Relaxed structures from a DFT study of these cases:
- MoO2Cl2 adsorbed on hydroxylated monoclinic HfO2(-111), with 2.3 terminal OH and 2.3 bridging OH per nm²
- the reaction MoO2Cl2 → MoO2Cl* + Cl* on hydroxylated monoclinic HfO2(-111), with 2.3 terminal OH and 2.3 bridging OH per nm²
- the reaction O-H* + MoO2Cl2 → O-MoO2Cl* + HCl on hydroxylated monoclinic HfO2(-111), with 2.3 terminal OH and 2.3 bridging OH per nm²

They can include metastable forms and reference structures, such as a clean host or a free molecule. Learned potentials proposed many of the starting structures, and made any amorphous part.

A slab (Cl2H12Hf36MoO80), relaxed in r2SCAN+rVV10 with the first 45 atoms held:
131
Lattice="11.8704 0 0 -4.9449 11.0328 0 0 0 30" pbc="T T F"
H 5.751 0.775 6.004
H 0.148 4.439 6
H 6.411 8.122 6.001
O 6.536 0.742 6.556
O 0.933 4.409 6.553
O 7.196 8.091 6.554
H 7.313 2.317 6.789
H 1.708 5.995 6.787
H -3.897 9.674 6.787
O 7.827 3.063 7.194
O 2.221 6.74 7.193
O -3.384 10.418 7.194
O 10.59 0.437 7.717
O 4.985 4.115 7.717
O -0.62 7.793 7.717
O 4.18 0.523 7.891
O -1.425 4.201 7.891
O 4.84 7.878 7.891
O 1.743 1.992 8.309
Hf 9.5 2.307 8.263
O 8.008 5.67 8.308
Hf 3.895 5.984 8.263
O 2.403 9.348 8.307
Hf -1.71 9.662 8.263
Hf 6.26 0.164 8.485
O 8.253 0.694 8.528
Hf 3.756 2.563 8.468
Hf 0.655 3.841 8.484
O 2.648 4.372 8.528
Hf -1.849 6.241 8.467
Hf 6.92 7.519 8.484
O -2.957 8.05 8.527
Hf 4.416 9.918 8.467
Hf 0.508 0.409 8.787
Hf 6.774 4.087 8.787
Hf 1.168 7.764 8.787
O 5.817 2.116 9.188
O 0.213 5.793 9.187
O 6.478 9.47 9.187
O -0.556 2.245 9.378
O 5.71 5.923 9.378
O 0.104 9.6 9.378
O 8.502 3.201 9.728
O 2.897 6.879 9.728
O -2.708 10.556 9.728
O 3.693 2.756 10.426
O -1.913 6.452 10.439
O 4.364 10.117 10.436
O 6.605 0.134 10.786
O 1.005 3.82 10.785
O 7.289 7.514 10.806
O 0.211 0.285 10.946
O 6.477 3.987 10.936
O 0.861 7.667 10.941
Hf 5.491 1.974 11.286
Hf -0.126 5.661 11.307
Hf 6.159 9.329 11.297
Hf -0.266 2.27 11.536
Hf 6 5.966 11.537
O 4.221 0.413 11.634
O -1.381 4.078 11.608
O 4.884 7.776 11.599
Hf 0.384 9.635 11.591
O 9.63 1.663 11.661
Hf 8.514 3.481 11.747
O 4.024 5.376 11.67
Hf 2.898 7.187 11.747
O -1.595 9.031 11.688
Hf -2.69 10.841 11.757
Hf 8.357 0.113 11.978
Hf 2.756 3.818 11.956
Hf -2.822 7.454 12.027
O 1.786 1.778 12.358
O 8.042 5.469 12.371
O 2.412 9.161 12.368
O 7.228 1.934 12.476
O 1.63 5.651 12.48
O -3.976 9.301 12.57
O 4.566 3.04 12.806
O -1.067 6.645 12.865
O 5.213 10.33 12.862
O -0.28 2.507 13.56
O 6.002 6.276 13.567
O 0.329 9.874 13.636
O 8.8 3.443 13.875
O 3.207 7.208 13.91
O 2.423 3.713 14.023
O -2.372 10.849 13.982
O 3.092 11.027 14.077
O -3.121 7.358 14.172
Hf 1.475 1.699 14.494
Hf 7.737 5.326 14.485
Hf 2.092 9.043 14.511
O 5.604 1.437 14.729
O 0.001 5.026 14.738
Hf 7.598 1.919 14.805
Hf 4.506 3.291 14.754
Hf 1.99 5.611 14.798
Hf -3.621 9.312 14.798
Hf 5.143 10.573 14.817
Hf -1.092 6.768 14.914
O 6.296 8.771 14.885
O 0.253 0.095 15.006
Hf -1.267 3.411 15.034
O 6.521 3.785 14.968
Hf 4.996 7.155 15.033
O 0.907 7.429 15.001
Hf -0.587 10.962 15.15
O 9.677 1.541 15.427
O 3.28 1.813 15.44
O 4.075 5.284 15.4
O 9.492 5.175 15.492
O -1.469 8.915 15.604
O 3.924 9.019 15.554
O 0.438 2.699 16.079
O 6.686 6.342 16.096
O 1.146 10.12 16.067
H 0.948 3.456 16.483
H 7.253 6.994 16.543
H 1.645 10.814 16.561
O 7.313 1.413 16.742
O 1.725 4.96 16.699
O -3.622 8.723 16.832
O -1.272 6.87 17.078
H 8.068 1.421 17.336
H 2.479 4.94 17.294
Cl 3.244 0.001 17.532
H 7.603 8.995 17.491
Mo -1.493 8.514 17.626
O -0.003 8.824 18.314
Cl -2.701 8.359 19.574

A slab (Cl2H12Hf36MoO80), relaxed in r2SCAN+rVV10 with the first 45 atoms held:
131
Lattice="11.8704 0 0 -4.9449 11.0328 0 0 0 30" pbc="T T F"
H 5.751 0.775 6.004
H 0.148 4.439 6
H 6.411 8.122 6.001
O 6.536 0.742 6.556
O 0.933 4.409 6.553
O 7.196 8.091 6.554
H 7.313 2.317 6.789
H 1.708 5.995 6.787
H -3.897 9.674 6.787
O 7.827 3.063 7.194
O 2.221 6.74 7.193
O -3.384 10.418 7.194
O 10.59 0.437 7.717
O 4.985 4.115 7.717
O -0.62 7.793 7.717
O 4.18 0.523 7.891
O -1.425 4.201 7.891
O 4.84 7.878 7.891
O 1.743 1.992 8.309
Hf 9.5 2.307 8.263
O 8.008 5.67 8.308
Hf 3.895 5.984 8.263
O 2.403 9.348 8.307
Hf -1.71 9.662 8.263
Hf 6.26 0.164 8.485
O 8.253 0.694 8.528
Hf 3.756 2.563 8.468
Hf 0.655 3.841 8.484
O 2.648 4.372 8.528
Hf -1.849 6.241 8.467
Hf 6.92 7.519 8.484
O -2.957 8.05 8.527
Hf 4.416 9.918 8.467
Hf 0.508 0.409 8.787
Hf 6.774 4.087 8.787
Hf 1.168 7.764 8.787
O 5.817 2.116 9.188
O 0.213 5.793 9.187
O 6.478 9.47 9.187
O -0.556 2.245 9.378
O 5.71 5.923 9.378
O 0.104 9.6 9.378
O 8.502 3.201 9.728
O 2.897 6.879 9.728
O -2.708 10.556 9.728
O 3.696 2.777 10.439
O -1.898 6.436 10.429
O 4.359 10.114 10.436
O 6.608 0.153 10.793
O 1.018 3.825 10.797
O 7.271 7.519 10.793
O 0.203 0.289 10.939
O 6.468 3.983 10.948
O 0.862 7.65 10.938
Hf 5.479 1.997 11.319
Hf -0.097 5.643 11.293
Hf 6.141 9.334 11.292
Hf -0.263 2.278 11.549
Hf 0.389 9.635 11.54
O 4.216 0.412 11.6
O -1.374 4.086 11.62
Hf 5.988 5.966 11.59
O 4.878 7.771 11.614
O 9.627 1.67 11.664
Hf 8.515 3.477 11.737
O 4.029 5.365 11.704
O -1.601 9.037 11.661
Hf -2.696 10.862 11.742
Hf 2.906 7.176 11.756
Hf 8.352 0.121 11.979
Hf 2.779 3.783 12.02
Hf -2.839 7.468 11.953
O 1.755 1.788 12.349
O 8.065 5.469 12.309
O 2.412 9.156 12.345
O 7.237 1.962 12.505
O 1.647 5.627 12.513
O -3.99 9.302 12.548
O -1.049 6.686 12.827
O 4.535 2.977 12.88
O 5.218 10.337 12.865
O -0.312 2.499 13.585
O 6.06 6.288 13.616
O 0.334 9.871 13.572
O 8.799 3.528 13.914
O 3.189 7.251 13.944
O -2.416 10.866 13.887
O 8.005 0.01 14.044
O 2.374 3.6 14.105
O -3.171 7.332 14.063
Hf 7.794 5.366 14.409
Hf 1.45 1.669 14.511
Hf 2.101 9.057 14.502
O 5.585 1.38 14.749
O -0.009 5.052 14.702
Hf -3.622 9.285 14.699
Hf 7.583 1.905 14.821
Hf 1.992 5.595 14.793
Hf -1.085 6.883 14.785
Hf 5.146 10.593 14.821
Hf 4.429 3.178 14.919
O 6.289 8.715 14.942
O 0.257 0.057 15.039
O 6.52 3.804 15.013
O 0.894 7.44 15.002
Hf -1.262 3.471 15.051
O 4.066 5.209 15.125
Hf 4.913 7.182 15.137
Hf -0.612 10.826 15.053
O 9.653 1.561 15.398
O -1.637 8.927 15.444
O -2.316 5.372 15.535
O 3.898 9.117 15.488
O 3.213 1.585 15.587
O 0.401 2.703 16.099
O 1.03 10.034 16.089
O 6.736 6.109 16.181
H 0.944 3.434 16.507
H 1.576 10.78 16.499
O 7.297 1.118 16.674
O 1.75 4.944 16.686
O -3.823 8.61 16.869
H 7.449 7.847 16.97
O 5.056 3.508 17.091
H -2.966 8.376 17.247
H 8.02 1.18 17.303
O 7.865 3.736 17.299
Mo 6.412 4.602 17.253
H 2.476 5.06 17.309
Cl 4.25 6.968 17.523
Cl 6.44 5.325 19.398

A slab (Cl2H12Hf36MoO80), relaxed in r2SCAN+rVV10 with the first 45 atoms held:
131
Lattice="11.8704 0 0 -4.9449 11.0328 0 0 0 30" pbc="T T F"
H 5.751 0.775 6.004
H 0.148 4.439 6
H 6.411 8.122 6.001
O 6.536 0.742 6.556
O 0.933 4.409 6.553
O 7.196 8.091 6.554
H 7.313 2.317 6.789
H 1.708 5.995 6.787
H -3.897 9.674 6.787
O 7.827 3.063 7.194
O 2.221 6.74 7.193
O -3.384 10.418 7.194
O 10.59 0.437 7.717
O 4.985 4.115 7.717
O -0.62 7.793 7.717
O 4.18 0.523 7.891
O -1.425 4.201 7.891
O 4.84 7.878 7.891
O 1.743 1.992 8.309
Hf 9.5 2.307 8.263
O 8.008 5.67 8.308
Hf 3.895 5.984 8.263
O 2.403 9.348 8.307
Hf -1.71 9.662 8.263
Hf 6.26 0.164 8.485
O 8.253 0.694 8.528
Hf 3.756 2.563 8.468
Hf 0.655 3.841 8.484
O 2.648 4.372 8.528
Hf -1.849 6.241 8.467
Hf 6.92 7.519 8.484
O -2.957 8.05 8.527
Hf 4.416 9.918 8.467
Hf 0.508 0.409 8.787
Hf 6.774 4.087 8.787
Hf 1.168 7.764 8.787
O 5.817 2.116 9.188
O 0.213 5.793 9.187
O 6.478 9.47 9.187
O -0.556 2.245 9.378
O 5.71 5.923 9.378
O 0.104 9.6 9.378
O 8.502 3.201 9.728
O 2.897 6.879 9.728
O -2.708 10.556 9.728
O 3.695 2.746 10.43
O -1.912 6.454 10.438
O 4.358 10.118 10.432
O 6.601 0.144 10.786
O 1.007 3.81 10.787
O 7.286 7.502 10.801
O 0.208 0.292 10.938
O 6.484 3.987 10.941
O 0.862 7.664 10.939
Hf 5.494 1.972 11.291
Hf -0.125 5.66 11.303
Hf 6.157 9.33 11.299
Hf -0.269 2.269 11.538
Hf 6.005 5.962 11.544
O -1.382 4.082 11.607
O 4.89 7.771 11.613
Hf 0.386 9.635 11.587
O 4.222 0.414 11.655
O 9.621 1.681 11.657
O 4.025 5.365 11.655
Hf 2.905 7.176 11.735
O -1.582 9.03 11.684
Hf 8.513 3.494 11.754
Hf -2.695 10.828 11.756
Hf 8.357 0.127 11.97
Hf 2.76 3.808 11.956
Hf -2.828 7.464 12.025
O 2.423 9.157 12.343
O 1.78 1.759 12.372
O 8.052 5.48 12.389
O 7.231 1.944 12.496
O 1.638 5.639 12.47
O -3.971 9.303 12.521
O 4.573 3.036 12.821
O 5.199 10.374 12.836
O -1.062 6.646 12.857
O -0.294 2.515 13.563
O 5.991 6.201 13.578
O 0.351 9.882 13.634
O 8.796 3.482 13.907
O 3.227 7.199 13.889
O 2.416 3.694 14.02
O -2.391 10.797 14.022
O 3.074 11.011 14.076
O -3.097 7.381 14.172
Hf 1.448 1.684 14.492
Hf 7.731 5.336 14.518
Hf 2.128 9.015 14.46
O 5.602 1.412 14.749
O -0.006 5.02 14.707
O 6.239 8.746 14.66
Hf 7.597 1.909 14.825
Hf 4.5 3.275 14.769
Hf 1.993 5.596 14.767
Hf 5.123 10.568 14.798
Hf -1.084 6.77 14.887
O 0.923 7.422 14.866
Hf -3.701 9.288 14.86
O 0.21 0.099 14.984
Hf -1.272 3.428 15.041
O 6.525 3.77 15.024
Hf 4.998 7.148 15.027
Hf -0.607 10.961 15.122
O 9.662 1.549 15.414
O 3.253 1.786 15.443
O 4.063 5.263 15.385
O 9.508 5.239 15.558
O 3.924 9.007 15.558
O -1.437 8.905 15.721
O 0.428 2.702 16.079
O 6.68 6.394 16.089
O 1.059 9.903 16.121
H 0.943 3.46 16.476
H 7.169 7.133 16.529
H 1.556 10.585 16.635
O 7.31 1.265 16.723
O 1.718 4.972 16.677
O 7.816 8.763 16.75
O -0.557 6.902 17.033
H 8.062 1.266 17.32
H 2.476 4.949 17.266
Mo -0.692 8.563 17.538
Cl 3.837 0.064 17.647
H -3.527 8.846 17.551
O -1.965 8.476 18.626
Cl 1.109 8.759 18.923

A slab (Cl2H12Hf36MoO80), relaxed in r2SCAN+rVV10 with the first 45 atoms held:
131
Lattice="11.8704 0 0 -4.9449 11.0328 0 0 0 30" pbc="T T F"
H 5.751 0.775 6.004
H 0.148 4.439 6
H 6.411 8.122 6.001
O 6.536 0.742 6.556
O 0.933 4.409 6.553
O 7.196 8.091 6.554
H 7.313 2.317 6.789
H 1.708 5.995 6.787
H -3.897 9.674 6.787
O 7.827 3.063 7.194
O 2.221 6.74 7.193
O -3.384 10.418 7.194
O 10.59 0.437 7.717
O 4.985 4.115 7.717
O -0.62 7.793 7.717
O 4.18 0.523 7.891
O -1.425 4.201 7.891
O 4.84 7.878 7.891
O 1.743 1.992 8.309
Hf 9.5 2.307 8.263
O 8.008 5.67 8.308
Hf 3.895 5.984 8.263
O 2.403 9.348 8.307
Hf -1.71 9.662 8.263
Hf 6.26 0.164 8.485
O 8.253 0.694 8.528
Hf 3.756 2.563 8.468
Hf 0.655 3.841 8.484
O 2.648 4.372 8.528
Hf -1.849 6.241 8.467
Hf 6.92 7.519 8.484
O -2.957 8.05 8.527
Hf 4.416 9.918 8.467
Hf 0.508 0.409 8.787
Hf 6.774 4.087 8.787
Hf 1.168 7.764 8.787
O 5.817 2.116 9.188
O 0.213 5.793 9.187
O 6.478 9.47 9.187
O -0.556 2.245 9.378
O 5.71 5.923 9.378
O 0.104 9.6 9.378
O 8.502 3.201 9.728
O 2.897 6.879 9.728
O -2.708 10.556 9.728
O 3.697 2.765 10.429
O -1.911 6.448 10.438
O 4.367 10.121 10.436
O 6.607 0.14 10.791
O 1.006 3.826 10.784
O 7.288 7.515 10.806
O 0.211 0.289 10.946
O 6.472 3.983 10.936
O 0.86 7.662 10.945
Hf 5.493 1.979 11.291
Hf -0.122 5.661 11.311
Hf 6.152 9.329 11.29
Hf -0.265 2.276 11.541
Hf 6 5.964 11.54
O 4.221 0.415 11.616
O -1.383 4.08 11.606
O 4.883 7.772 11.596
Hf 0.383 9.634 11.592
O 9.631 1.665 11.673
Hf 8.514 3.48 11.748
O 4.027 5.37 11.677
Hf 2.9 7.18 11.748
O -1.6 9.035 11.696
Hf -2.684 10.86 11.748
Hf 8.356 0.115 11.981
Hf 2.755 3.812 11.967
Hf -2.817 7.443 12.017
O 1.778 1.798 12.347
O 8.036 5.461 12.362
O 2.425 9.158 12.354
O 7.23 1.942 12.486
O 1.631 5.64 12.492
O -3.977 9.307 12.558
O 4.553 3.021 12.828
O -1.071 6.642 12.87
O 5.214 10.32 12.863
O -0.278 2.529 13.568
O 6.007 6.278 13.573
O 0.341 9.872 13.623
O 8.805 3.47 13.894
O 3.212 7.199 13.908
O -2.377 10.903 13.945
O 2.426 3.696 14.048
O -3.159 7.329 14.15
O 3.095 11.031 14.074
Hf 1.479 1.711 14.499
Hf 7.745 5.33 14.487
Hf 2.099 9.037 14.494
O 5.6 1.441 14.749
Hf -3.627 9.328 14.696
Hf 7.594 1.924 14.811
Hf 4.497 3.267 14.784
O -0.003 5.032 14.76
Hf 1.987 5.611 14.807
Hf 5.14 10.574 14.818
Hf -1.103 6.782 14.928
O 6.3 8.771 14.911
O 0.249 0.105 14.979
Hf -1.265 3.422 15.049
O 6.512 3.788 14.964
Hf 4.995 7.152 15.036
O 0.905 7.43 14.987
Hf -0.594 10.953 15.16
O 9.676 1.545 15.426
O 4.073 5.279 15.407
O -1.57 8.924 15.433
O 3.263 1.778 15.526
O 9.496 5.209 15.55
O 3.926 9.014 15.547
O 1.176 10.093 16.04
O 0.43 2.696 16.095
O 6.677 6.326 16.11
H 0.943 3.449 16.501
H 7.242 6.939 16.599
H 1.656 10.773 16.567
O 7.319 1.421 16.749
O 1.723 4.97 16.711
O -3.578 8.905 16.805
O -1.244 7.194 17.072
O -1.271 10.587 17.141
H 8.079 1.431 17.335
H 2.477 4.951 17.305
Mo -1.6 8.866 17.531
H 7.645 9.113 17.488
Cl 0.247 8.85 18.9
Cl -2.891 8.811 19.456

A slab (Cl2H12Hf36MoO80), relaxed in r2SCAN+rVV10 with the first 45 atoms held:
131
Lattice="11.8704 0 0 -4.9449 11.0328 0 0 0 30" pbc="T T F"
H 5.751 0.775 6.004
H 0.148 4.439 6
H 6.411 8.122 6.001
O 6.536 0.742 6.556
O 0.933 4.409 6.553
O 7.196 8.091 6.554
H 7.313 2.317 6.789
H 1.708 5.995 6.787
H -3.897 9.674 6.787
O 7.827 3.063 7.194
O 2.221 6.74 7.193
O -3.384 10.418 7.194
O 10.59 0.437 7.717
O 4.985 4.115 7.717
O -0.62 7.793 7.717
O 4.18 0.523 7.891
O -1.425 4.201 7.891
O 4.84 7.878 7.891
O 1.743 1.992 8.309
Hf 9.5 2.307 8.263
O 8.008 5.67 8.308
Hf 3.895 5.984 8.263
O 2.403 9.348 8.307
Hf -1.71 9.662 8.263
Hf 6.26 0.164 8.485
O 8.253 0.694 8.528
Hf 3.756 2.563 8.468
Hf 0.655 3.841 8.484
O 2.648 4.372 8.528
Hf -1.849 6.241 8.467
Hf 6.92 7.519 8.484
O -2.957 8.05 8.527
Hf 4.416 9.918 8.467
Hf 0.508 0.409 8.787
Hf 6.774 4.087 8.787
Hf 1.168 7.764 8.787
O 5.817 2.116 9.188
O 0.213 5.793 9.187
O 6.478 9.47 9.187
O -0.556 2.245 9.378
O 5.71 5.923 9.378
O 0.104 9.6 9.378
O 8.502 3.201 9.728
O 2.897 6.879 9.728
O -2.708 10.556 9.728
O 3.699 2.765 10.429
O -1.909 6.45 10.436
O 4.363 10.123 10.433
O 6.607 0.141 10.792
O 1.009 3.825 10.781
O 7.287 7.514 10.805
O 0.209 0.292 10.944
O 6.473 3.983 10.938
O 0.86 7.661 10.945
Hf 5.496 1.979 11.292
Hf -0.117 5.657 11.302
Hf 6.147 9.331 11.288
Hf -0.266 2.277 11.538
Hf 6.001 5.964 11.548
O 4.224 0.414 11.613
O -1.385 4.083 11.59
O 4.884 7.769 11.59
Hf 0.384 9.634 11.596
O 9.631 1.668 11.682
O 4.03 5.367 11.68
O -1.597 9.034 11.702
Hf -2.681 10.861 11.746
Hf 8.514 3.487 11.75
Hf 2.903 7.179 11.751
Hf 8.355 0.116 11.98
Hf 2.759 3.809 11.965
Hf -2.822 7.444 12.011
O 1.782 1.795 12.344
O 8.034 5.466 12.366
O 2.421 9.156 12.355
O 7.232 1.945 12.491
O 1.634 5.636 12.491
O -3.976 9.315 12.54
O 4.554 3.014 12.83
O -1.07 6.632 12.86
O 5.193 10.31 12.854
O -0.265 2.567 13.557
O 6.009 6.277 13.586
O 0.344 9.886 13.631
O 8.811 3.488 13.9
O 3.231 7.198 13.908
O 2.429 3.692 14.048
O -2.364 10.898 13.957
O -3.159 7.34 14.138
O 3.091 11.029 14.076
Hf 1.486 1.714 14.488
Hf 7.745 5.343 14.505
Hf 2.11 9.034 14.494
Hf -3.659 9.345 14.675
O 5.6 1.423 14.756
Hf 7.599 1.927 14.81
Hf 4.499 3.262 14.788
O 0.005 5.032 14.764
Hf 2.001 5.61 14.799
Hf 5.129 10.576 14.811
O 0.215 0.134 14.856
Hf -1.085 6.775 14.893
O 0.914 7.426 14.93
O 6.291 8.778 14.874
Hf -1.262 3.424 15.043
O 6.515 3.775 14.956
Hf 5.008 7.153 15.061
Hf -0.578 10.944 15.176
O 9.675 1.553 15.414
O 4.064 5.266 15.407
O -1.582 8.879 15.417
O 3.268 1.768 15.532
O 9.513 5.233 15.569
O 3.925 9.008 15.554
O 0.433 2.689 16.091
O 6.677 6.323 16.087
O 1.169 10.063 16.066
H 0.945 3.437 16.499
H 1.658 10.754 16.569
O 7.321 1.4 16.741
O 1.707 5.004 16.717
O -3.616 9.43 16.808
H 7.153 6.636 16.887
O -0.991 7.29 17.072
O -1.261 10.591 17.2
H 8.074 1.409 17.337
H 2.469 4.978 17.301
Mo -1.999 8.992 17.39
H -1.13 6.66 17.794
Cl 8.397 7.251 18.538
Cl -1.154 9.049 19.546

A slab (Cl2H12Hf36MoO80), relaxed in r2SCAN+rVV10 with the first 45 atoms held:
131
Lattice="11.8704 0 0 -4.9449 11.0328 0 0 0 30" pbc="T T F"
H 5.751 0.775 6.004
H 0.148 4.439 6
H 6.411 8.122 6.001
O 6.536 0.742 6.556
O 0.933 4.409 6.553
O 7.196 8.091 6.554
H 7.313 2.317 6.789
H 1.708 5.995 6.787
H -3.897 9.674 6.787
O 7.827 3.063 7.194
O 2.221 6.74 7.193
O -3.384 10.418 7.194
O 10.59 0.437 7.717
O 4.985 4.115 7.717
O -0.62 7.793 7.717
O 4.18 0.523 7.891
O -1.425 4.201 7.891
O 4.84 7.878 7.891
O 1.743 1.992 8.309
Hf 9.5 2.307 8.263
O 8.008 5.67 8.308
Hf 3.895 5.984 8.263
O 2.403 9.348 8.307
Hf -1.71 9.662 8.263
Hf 6.26 0.164 8.485
O 8.253 0.694 8.528
Hf 3.756 2.563 8.468
Hf 0.655 3.841 8.484
O 2.648 4.372 8.528
Hf -1.849 6.241 8.467
Hf 6.92 7.519 8.484
O -2.957 8.05 8.527
Hf 4.416 9.918 8.467
Hf 0.508 0.409 8.787
Hf 6.774 4.087 8.787
Hf 1.168 7.764 8.787
O 5.817 2.116 9.188
O 0.213 5.793 9.187
O 6.478 9.47 9.187
O -0.556 2.245 9.378
O 5.71 5.923 9.378
O 0.104 9.6 9.378
O 8.502 3.201 9.728
O 2.897 6.879 9.728
O -2.708 10.556 9.728
O 3.698 2.759 10.437
O -1.908 6.455 10.438
O 4.367 10.113 10.429
O 6.611 0.164 10.792
O 1.003 3.831 10.793
O 7.283 7.503 10.796
O 0.202 0.295 10.938
O 6.468 3.967 10.94
O 0.863 7.661 10.947
Hf 5.481 1.979 11.292
Hf -0.126 5.674 11.319
Hf 6.169 9.32 11.293
Hf -0.272 2.28 11.54
Hf 6.002 5.956 11.55
O 4.218 0.416 11.614
O -1.389 4.089 11.599
O 4.892 7.763 11.62
Hf 0.383 9.643 11.59
O 9.609 1.681 11.661
Hf 8.515 3.507 11.742
O 4.022 5.348 11.664
Hf 2.91 7.155 11.737
O -1.577 9.043 11.704
Hf -2.699 10.854 11.756
Hf 8.371 0.112 11.953
Hf 2.747 3.799 11.98
Hf -2.826 7.461 12.019
O 1.752 1.801 12.345
O 8.02 5.466 12.349
O 2.459 9.146 12.309
O 7.22 1.947 12.548
O 1.632 5.64 12.505
O -3.958 9.305 12.513
O 5.216 10.364 12.827
O 4.557 2.981 12.866
O -1.07 6.654 12.879
O -0.326 2.516 13.571
O 5.953 6.177 13.585
O 0.455 9.966 13.616
O 8.795 3.511 13.887
O 3.195 7.206 13.914
O -2.416 10.929 13.944
O 2.4 3.687 14.044
O -3.231 7.278 14.105
O 3.094 11.01 14.063
Hf 2.189 9.043 14.409
Hf 1.44 1.701 14.502
Hf 7.716 5.347 14.51
Hf 7.588 1.93 14.698
O -0.02 5.058 14.749
O 6.256 8.729 14.703
Hf 4.486 3.238 14.821
Hf 1.978 5.583 14.821
Hf -3.612 9.273 14.793
Hf 5.18 10.56 14.785
O 5.629 1.36 14.944
Hf -1.176 6.856 14.919
O 0.234 0.085 15.002
O 6.523 3.735 15.038
O 0.915 7.481 15.009
Hf -1.272 3.47 15.053
Hf 5.004 7.148 15.051
O -1.539 8.888 15.125
Hf -0.692 10.859 15.137
O 9.573 1.572 15.444
O 4.048 5.238 15.398
O 3.237 1.762 15.489
O 3.95 9.049 15.534
O 9.478 5.262 15.587
O 0.369 2.679 16.088
O 6.667 6.381 16.1
O 1.131 9.786 16.181
H 0.915 3.426 16.499
H 7.209 7.111 16.507
O 1.691 4.796 16.674
O -3.855 8.624 16.686
O 7.387 1.262 16.871
H 6.784 0.504 16.977
O -0.549 7.186 17.089
H 8.243 1.026 17.249
H 2.414 4.857 17.303
O 2.26 7.414 17.297
Mo 0.806 8.281 17.254
H -3.129 8.738 17.309
Cl -1.348 10.644 17.525
Cl 0.837 8.997 19.401

A slab (H12Hf36O78), relaxed in r2SCAN+rVV10 with the first 45 atoms held:
126
Lattice="11.8704 0 0 -4.9449 11.0328 0 0 0 30" pbc="T T F"
H 5.751 0.775 6.004
H 0.148 4.439 6
H 6.411 8.122 6.001
O 6.536 0.742 6.556
O 0.933 4.409 6.553
O 7.196 8.091 6.554
H 7.313 2.317 6.789
H 1.708 5.995 6.787
H -3.897 9.674 6.787
O 7.827 3.063 7.194
O 2.221 6.74 7.193
O -3.384 10.418 7.194
O 10.59 0.437 7.717
O 4.985 4.115 7.717
O -0.62 7.793 7.717
O 4.18 0.523 7.891
O -1.425 4.201 7.891
O 4.84 7.878 7.891
O 1.743 1.992 8.309
Hf 9.5 2.307 8.263
O 8.008 5.67 8.308
Hf 3.895 5.984 8.263
O 2.403 9.348 8.307
Hf -1.71 9.662 8.263
Hf 6.26 0.164 8.485
O 8.253 0.694 8.528
Hf 3.756 2.563 8.468
Hf 0.655 3.841 8.484
O 2.648 4.372 8.528
Hf -1.849 6.241 8.467
Hf 6.92 7.519 8.484
O -2.957 8.05 8.527
Hf 4.416 9.918 8.467
Hf 0.508 0.409 8.787
Hf 6.774 4.087 8.787
Hf 1.168 7.764 8.787
O 5.817 2.116 9.188
O 0.213 5.793 9.187
O 6.478 9.47 9.187
O -0.556 2.245 9.378
O 5.71 5.923 9.378
O 0.104 9.6 9.378
O 8.502 3.201 9.728
O 2.897 6.879 9.728
O -2.708 10.556 9.728
O 3.704 2.788 10.428
O -1.914 6.449 10.437
O 4.374 10.128 10.444
O 6.621 0.14 10.79
O 1.003 3.837 10.789
O 7.29 7.523 10.813
O 6.47 3.983 10.941
O 0.864 7.663 10.942
O 0.209 0.289 10.951
Hf 5.496 1.985 11.29
Hf -0.139 5.675 11.342
Hf 6.153 9.325 11.288
Hf -0.266 2.288 11.542
Hf 6.007 5.976 11.544
O 4.223 0.422 11.565
O -1.393 4.076 11.595
O 4.876 7.775 11.57
Hf 0.384 9.632 11.556
O 9.632 1.654 11.692
O 4.037 5.372 11.703
O -1.6 9.05 11.701
Hf -2.682 10.885 11.727
Hf 8.511 3.477 11.752
Hf 2.904 7.179 11.753
Hf 8.361 0.105 11.996
Hf 2.752 3.813 11.973
Hf -2.776 7.421 12.044
O 1.768 1.829 12.325
O 8.023 5.458 12.364
O 2.414 9.159 12.362
O 7.227 1.933 12.494
O 1.64 5.637 12.504
O -3.972 9.306 12.561
O 4.532 2.992 12.842
O -1.08 6.633 12.885
O 5.225 10.272 12.913
O -0.276 2.557 13.57
O 6.027 6.368 13.581
O 0.337 9.917 13.589
O -2.386 10.966 13.85
O 8.801 3.471 13.89
O 3.231 7.22 13.915
O 2.424 3.686 14.082
O 3.089 11.027 14.089
O -3.183 7.335 14.179
Hf 1.476 1.733 14.489
Hf 7.749 5.33 14.488
Hf 2.115 9.051 14.498
Hf -3.613 9.353 14.603
O 5.58 1.41 14.759
Hf 7.579 1.922 14.8
Hf 4.485 3.226 14.8
O -0.026 5.079 14.789
Hf 1.956 5.643 14.783
O 6.488 3.775 14.926
O 0.9 7.483 14.88
Hf 5.161 10.589 14.868
O 0.271 0.126 14.978
Hf -1.269 3.479 15.045
Hf -1.135 6.898 15.136
Hf 5.005 7.151 15.07
Hf -0.631 10.856 15.064
O 6.375 8.795 15.179
O 9.671 1.55 15.43
O 4.066 5.28 15.397
O -1.788 9.102 15.509
O 3.251 1.688 15.58
O 9.445 5.207 15.567
O 3.927 9.021 15.552
O 0.425 2.724 16.101
O 6.639 6.24 16.136
O 1.059 10.075 16.09
H 0.927 3.469 16.511
H 1.567 10.808 16.519
O 7.294 1.377 16.736
O 1.719 5.122 16.745
H 7.169 6.739 16.764
O -0.77 6.872 17.046
H 8.074 1.359 17.296
H 2.533 5.071 17.254
H -0.007 6.431 17.433
